Relaxed structures: Pm-3m NiAl(111) on Cccm SrGa2Te4(010)

6 cells of NiAl(111) on 1 of SrGa2Te4(010), with [1-21] along [100]; the film is strained by −3.4% and −3.9% in the plane and +1.9% along its normal. The learned potential PET-MAD placed the film on the substrate, for up to three pairs of terminations. DFT then relaxed up to 6 Å on each side of the interface, with the rest of the substrate held and the rest of the film rigid, and the same atoms of each slab alone.

The interface (42 Al, 16 Ga, 42 Ni, 8 Sr and 32 Te atoms), relaxed in r2SCAN+rVV10:
140
Lattice="6.7235 0 0 0 11.715 0 0 0 48" pbc="T T F"
Sr 0.004 8.78 6.726
Te 1.479 5.846 6.861
Te 5.245 11.707 6.861
Ga 3.486 0.093 8.831
Te 4.939 3.77 8.843
Ga 3.24 5.758 8.83
Te 1.787 2.076 8.852
Ga 0.092 0.115 9.023
Ga 6.631 5.733 9.022
Te 4.923 7.804 9.06
Te 1.805 9.762 9.059
Te 5.052 0.011 10.967
Te 1.675 5.843 10.965
Sr 3.362 2.929 11.849
Sr 3.362 8.786 11.849
Te 1.757 0 12.74
Te 4.967 5.857 12.74
Ga 6.716 0 14.68
Ga 0.008 5.857 14.68
Te 5.043 2.04 14.769
Te 1.681 3.817 14.769
Te 1.681 7.897 14.769
Te 5.043 9.675 14.769
Ga 3.37 0 14.857
Ga 3.354 5.857 14.857
Te 1.605 0 16.798
Te 5.118 5.857 16.798
Sr 0 2.929 17.689
Sr 0 8.786 17.689
Te 5.118 0 18.58
Te 1.605 5.857 18.58
Ga 3.354 0 20.52
Ga 3.37 5.857 20.52
Te 1.681 2.04 20.609
Te 5.043 3.817 20.609
Te 5.043 7.897 20.609
Te 1.681 9.675 20.609
Ga 0.008 0 20.697
Ga 6.716 5.857 20.697
Te 4.967 0 22.638
Te 1.757 5.857 22.638
Sr 3.362 2.929 23.529
Sr 3.362 8.786 23.529
Te 4.959 5.925 24.465
Te 1.677 11.664 24.538
Te 1.632 3.925 26.052
Ga 6.53 11.576 26.383
Te 4.872 1.928 26.456
Ga 3.249 5.942 26.477
Ga 6.663 5.981 26.463
Te 4.921 9.553 26.641
Te 1.628 7.947 26.718
Ga 3.251 11.562 26.682
Sr 0.261 3.084 28.648
Te 4.901 5.671 28.605
Te 1.448 11.489 28.658
Ni 4.942 7.401 30.491
Ni 1.577 9.52 30.452
Ni 1.542 1.457 30.612
Ni 4.853 3.657 30.572
Ni 4.95 11.357 30.649
Ni 1.572 5.518 30.671
Al 2.687 7.507 31.124
Al 2.631 3.513 31.187
Al 6.067 9.385 31.157
Al 5.987 1.61 31.285
Al 6.051 5.521 31.303
Al 2.726 11.33 31.321
Ni 0.414 3.538 32.029
Ni 0.465 7.476 32.04
Ni 3.835 9.38 32.032
Ni 3.767 1.61 32.097
Ni 3.754 5.516 32.136
Ni 0.419 11.349 32.166
Al 4.927 7.455 32.917
Al 1.57 9.401 32.904
Al 1.527 1.605 32.978
Al 4.894 3.56 32.953
Al 1.532 5.501 32.986
Al 4.908 11.354 32.983
Ni 2.673 7.459 33.744
Ni 6.005 1.605 33.8
Ni 2.652 3.551 33.778
Ni 6.011 5.504 33.802
Ni 6.045 9.4 33.758
Ni 2.653 11.356 33.8
Al 3.766 1.603 34.631
Al 0.407 3.552 34.622
Al 3.769 5.509 34.638
Al 0.424 7.46 34.61
Al 3.787 9.401 34.605
Al 0.408 11.356 34.647
Ni 4.898 7.463 35.438
Ni 1.541 9.401 35.433
Ni 1.524 1.605 35.458
Ni 4.89 3.551 35.457
Ni 1.525 5.502 35.456
Ni 4.883 11.359 35.457
Al 6.009 1.599 36.314
Al 2.647 3.551 36.314
Al 6.009 5.504 36.314
Al 2.647 7.456 36.314
Al 6.009 9.409 36.314
Al 2.647 11.361 36.314
Ni 3.765 1.6 37.156
Ni 0.403 3.552 37.156
Ni 3.765 5.505 37.156
Ni 0.403 7.457 37.156
Ni 3.765 9.41 37.156
Ni 0.403 11.362 37.156
Al 1.52 1.6 37.987
Al 4.882 3.553 37.987
Al 1.52 5.505 37.987
Al 4.882 7.458 37.987
Al 1.52 9.41 37.987
Al 4.882 11.363 37.987
Ni 5.997 1.601 38.815
Ni 2.636 3.553 38.815
Ni 5.997 5.505 38.815
Ni 2.636 7.458 38.815
Ni 5.997 9.41 38.815
Ni 2.636 11.363 38.815
Al 3.754 1.601 39.724
Al 0.392 3.554 39.724
Al 3.754 5.506 39.724
Al 0.392 7.459 39.724
Al 3.754 9.411 39.724
Al 0.392 11.364 39.724
Ni 1.511 1.602 40.456
Ni 4.873 3.554 40.456
Ni 1.511 5.507 40.456
Ni 4.873 7.459 40.456
Ni 1.511 9.412 40.456
Ni 4.873 11.364 40.456
Al 5.989 1.601 41.323
Al 2.627 3.554 41.323
Al 5.989 5.506 41.323
Al 2.627 7.459 41.323
Al 5.989 9.411 41.323
Al 2.627 11.364 41.323

The strained slab of Pm-3m NiAl(111) alone (42 Al and 42 Ni atoms), relaxed in r2SCAN+rVV10:
84
Lattice="6.7235 0 0 0 11.715 0 0 0 24" pbc="T T F"
Ni 1.562 1.607 6.649
Ni 4.924 3.559 6.649
Ni 1.562 5.511 6.649
Ni 4.923 7.464 6.649
Ni 1.562 9.417 6.649
Ni 4.924 11.369 6.649
Al 6.039 1.607 7.199
Al 2.677 3.559 7.199
Al 6.039 5.512 7.199
Al 2.677 7.464 7.199
Al 6.039 9.416 7.199
Al 2.678 11.369 7.199
Ni 3.795 1.607 8.063
Ni 0.433 3.559 8.063
Ni 3.795 5.512 8.063
Ni 0.433 7.464 8.063
Ni 3.795 9.417 8.063
Ni 0.433 11.369 8.062
Al 1.553 1.607 8.967
Al 4.914 3.559 8.967
Al 1.553 5.512 8.967
Al 4.914 7.464 8.967
Al 1.553 9.417 8.967
Al 4.914 11.369 8.967
Ni 6.032 1.607 9.766
Ni 2.67 3.559 9.766
Ni 6.032 5.512 9.766
Ni 2.67 7.464 9.766
Ni 6.032 9.416 9.766
Ni 2.67 11.369 9.766
Al 3.784 1.607 10.624
Al 0.422 3.559 10.624
Al 3.784 5.512 10.624
Al 0.422 7.464 10.624
Al 3.784 9.416 10.624
Al 0.422 11.369 10.624
Ni 1.539 1.607 11.453
Ni 4.9 3.559 11.453
Ni 1.539 5.512 11.453
Ni 4.9 7.464 11.453
Ni 1.539 9.416 11.453
Ni 4.9 11.369 11.453
Al 6.018 1.607 12.312
Al 2.656 3.559 12.312
Al 6.018 5.511 12.312
Al 2.656 7.464 12.312
Al 6.018 9.416 12.312
Al 2.656 11.369 12.312
Ni 3.774 1.608 13.153
Ni 0.412 3.56 13.153
Ni 3.774 5.513 13.153
Ni 0.412 7.465 13.153
Ni 3.774 9.418 13.153
Ni 0.412 11.37 13.153
Al 1.53 1.608 13.985
Al 4.891 3.56 13.985
Al 1.53 5.513 13.985
Al 4.891 7.465 13.985
Al 1.53 9.418 13.985
Al 4.891 11.37 13.985
Ni 6.007 1.608 14.812
Ni 2.645 3.561 14.812
Ni 6.007 5.513 14.812
Ni 2.645 7.466 14.812
Ni 6.007 9.418 14.812
Ni 2.645 11.371 14.812
Al 3.763 1.609 15.721
Al 0.402 3.561 15.721
Al 3.763 5.514 15.721
Al 0.402 7.466 15.721
Al 3.763 9.419 15.721
Al 0.402 11.371 15.721
Ni 1.521 1.61 16.453
Ni 4.883 3.562 16.453
Ni 1.521 5.515 16.453
Ni 4.883 7.467 16.453
Ni 1.521 9.42 16.453
Ni 4.883 11.372 16.453
Al 5.999 1.609 17.32
Al 2.637 3.562 17.32
Al 5.999 5.514 17.32
Al 2.637 7.467 17.32
Al 5.999 9.419 17.32
Al 2.637 11.372 17.32

The interface (42 Al, 16 Ga, 42 Ni, 8 Sr and 32 Te atoms), relaxed in r2SCAN+rVV10:
140
Lattice="6.7235 0 0 0 11.715 0 0 0 48" pbc="T T F"
Sr 0.004 8.78 6.568
Te 1.479 5.846 6.703
Te 5.245 11.707 6.703
Ga 3.486 0.093 8.673
Te 1.787 2.076 8.694
Te 4.939 3.77 8.685
Ga 3.24 5.758 8.672
Ga 0.092 0.115 8.865
Ga 6.631 5.733 8.864
Te 4.923 7.804 8.902
Te 1.805 9.762 8.901
Te 5.052 0.011 10.809
Te 1.675 5.843 10.807
Sr 3.362 2.929 11.691
Sr 3.362 8.786 11.691
Te 1.757 0 12.582
Te 4.967 5.857 12.582
Ga 6.716 0 14.522
Ga 0.008 5.857 14.522
Te 5.043 2.04 14.611
Te 1.681 3.817 14.611
Te 1.681 7.897 14.611
Te 5.043 9.675 14.611
Ga 3.37 0 14.699
Ga 3.354 5.857 14.699
Te 1.605 0 16.64
Te 5.118 5.857 16.64
Sr 0 2.929 17.531
Sr 0 8.786 17.531
Te 5.118 0 18.422
Te 1.605 5.857 18.422
Ga 3.354 0 20.362
Ga 3.37 5.857 20.362
Ga 0.008 0 20.539
Te 1.681 2.04 20.451
Te 5.043 3.817 20.451
Ga 6.716 5.857 20.539
Te 5.043 7.897 20.451
Te 1.681 9.675 20.451
Te 4.967 0 22.48
Te 1.757 5.857 22.48
Sr 3.362 2.929 23.371
Sr 3.362 8.786 23.371
Te 4.989 5.898 24.229
Te 1.692 11.705 24.261
Te 1.669 3.926 26.055
Ga 6.563 11.661 26.114
Ga 0.021 6.01 26.17
Te 4.893 1.987 26.256
Ga 3.338 5.961 26.303
Te 1.694 7.966 26.428
Te 4.962 9.618 26.369
Ga 3.288 11.616 26.38
Te 5.066 5.615 28.262
Te 1.458 11.412 28.278
Sr 0.237 2.794 28.655
Al 4.85 6.758 30.735
Al 1.566 0.753 30.821
Al 1.551 4.842 30.828
Al 1.503 8.644 30.817
Al 4.848 10.583 30.806
Al 4.708 2.777 30.869
Ni 5.971 0.85 31.655
Ni 2.537 2.791 31.704
Ni 5.973 4.731 31.705
Ni 5.988 8.653 31.721
Ni 2.633 6.726 31.751
Ni 2.632 10.573 31.795
Al 3.733 0.833 32.449
Al 0.333 2.793 32.403
Al 3.726 4.745 32.428
Al 0.372 6.695 32.412
Al 3.748 8.65 32.436
Al 0.36 10.602 32.419
Ni 1.478 0.838 33.293
Ni 4.839 2.788 33.329
Ni 1.486 4.738 33.318
Ni 4.859 6.691 33.268
Ni 1.494 8.647 33.331
Ni 4.854 10.596 33.33
Al 5.959 0.839 34.158
Al 2.592 2.787 34.168
Al 5.958 4.742 34.166
Al 2.608 6.691 34.18
Al 5.96 8.641 34.174
Al 2.599 10.604 34.201
Ni 3.716 0.84 34.993
Ni 0.353 2.787 34.979
Ni 3.715 4.738 34.983
Ni 0.353 6.692 34.969
Ni 3.71 8.642 35.002
Ni 0.344 10.6 34.974
Al 1.467 0.838 35.843
Al 4.833 2.79 35.847
Al 1.469 4.741 35.843
Al 4.837 6.691 35.84
Al 1.465 8.645 35.849
Al 4.834 10.6 35.848
Ni 5.949 0.836 36.693
Ni 2.587 2.789 36.693
Ni 5.949 4.741 36.693
Ni 2.587 6.694 36.693
Ni 5.949 8.646 36.693
Ni 2.587 10.599 36.693
Al 3.704 0.836 37.542
Al 0.342 2.789 37.542
Al 3.704 4.741 37.542
Al 0.342 6.694 37.542
Al 3.704 8.646 37.542
Al 0.342 10.599 37.542
Ni 1.459 0.837 38.361
Ni 4.821 2.789 38.361
Ni 1.459 4.742 38.361
Ni 4.821 6.694 38.361
Ni 1.459 8.647 38.361
Ni 4.821 10.599 38.361
Al 5.938 0.837 39.183
Al 2.576 2.79 39.183
Al 5.938 4.742 39.183
Al 2.576 6.695 39.183
Al 5.938 8.647 39.183
Al 2.576 10.6 39.183
Ni 3.692 0.838 40.061
Ni 0.331 2.791 40.061
Ni 3.692 4.743 40.061
Ni 0.331 6.696 40.061
Ni 3.692 8.648 40.061
Ni 0.331 10.601 40.061
Al 1.45 0.838 40.931
Al 4.812 2.791 40.931
Al 1.45 4.743 40.931
Al 4.812 6.696 40.931
Al 1.45 8.648 40.931
Al 4.812 10.601 40.931
Ni 5.928 0.838 41.495
Ni 2.567 2.79 41.495
Ni 5.928 4.743 41.495
Ni 2.567 6.695 41.495
Ni 5.928 8.648 41.495
Ni 2.567 10.6 41.495

The strained slab of Pm-3m NiAl(111) alone (42 Al and 42 Ni atoms), relaxed in r2SCAN+rVV10:
84
Lattice="6.7235 0 0 0 11.715 0 0 0 24" pbc="T T F"
Al 1.484 0.855 6.634
Al 4.845 2.808 6.634
Al 1.484 4.76 6.634
Al 4.845 6.713 6.634
Al 1.484 8.665 6.634
Al 4.845 10.618 6.634
Ni 5.964 0.855 7.535
Ni 2.602 2.808 7.535
Ni 5.964 4.76 7.535
Ni 2.602 6.713 7.535
Ni 5.964 8.665 7.535
Ni 2.602 10.618 7.535
Al 3.72 0.855 8.247
Al 0.358 2.808 8.248
Al 3.72 4.76 8.247
Al 0.358 6.713 8.247
Al 3.72 8.665 8.248
Al 0.358 10.618 8.247
Ni 1.479 0.855 9.129
Ni 4.84 2.808 9.129
Ni 1.479 4.76 9.129
Ni 4.84 6.713 9.129
Ni 1.479 8.665 9.129
Ni 4.84 10.618 9.129
Al 5.953 0.855 9.996
Al 2.591 2.808 9.996
Al 5.953 4.76 9.996
Al 2.591 6.713 9.996
Al 5.953 8.665 9.996
Al 2.591 10.618 9.996
Ni 3.705 0.855 10.811
Ni 0.343 2.808 10.812
Ni 3.705 4.76 10.811
Ni 0.343 6.713 10.811
Ni 3.705 8.665 10.812
Ni 0.343 10.618 10.811
Al 1.462 0.855 11.667
Al 4.824 2.808 11.667
Al 1.462 4.76 11.667
Al 4.824 6.713 11.667
Al 1.462 8.665 11.667
Al 4.824 10.618 11.667
Ni 5.942 0.855 12.518
Ni 2.58 2.808 12.518
Ni 5.942 4.76 12.518
Ni 2.58 6.713 12.518
Ni 5.942 8.665 12.518
Ni 2.58 10.618 12.518
Al 3.696 0.855 13.368
Al 0.335 2.808 13.368
Al 3.696 4.76 13.368
Al 0.335 6.713 13.368
Al 3.696 8.665 13.368
Al 0.335 10.618 13.368
Ni 1.452 0.855 14.186
Ni 4.813 2.808 14.186
Ni 1.452 4.76 14.186
Ni 4.813 6.713 14.186
Ni 1.452 8.665 14.186
Ni 4.813 10.618 14.186
Al 5.931 0.856 15.008
Al 2.569 2.808 15.008
Al 5.931 4.761 15.008
Al 2.569 6.713 15.008
Al 5.931 8.666 15.008
Al 2.569 10.618 15.008
Ni 3.685 0.857 15.886
Ni 0.323 2.809 15.886
Ni 3.685 4.762 15.886
Ni 0.323 6.714 15.886
Ni 3.685 8.667 15.886
Ni 0.323 10.619 15.886
Al 1.443 0.857 16.757
Al 4.805 2.809 16.757
Al 1.443 4.762 16.757
Al 4.805 6.714 16.757
Al 1.443 8.667 16.757
Al 4.805 10.619 16.757
Ni 5.921 0.857 17.32
Ni 2.559 2.809 17.32
Ni 5.921 4.761 17.32
Ni 2.559 6.714 17.32
Ni 5.921 8.667 17.32
Ni 2.559 10.619 17.32
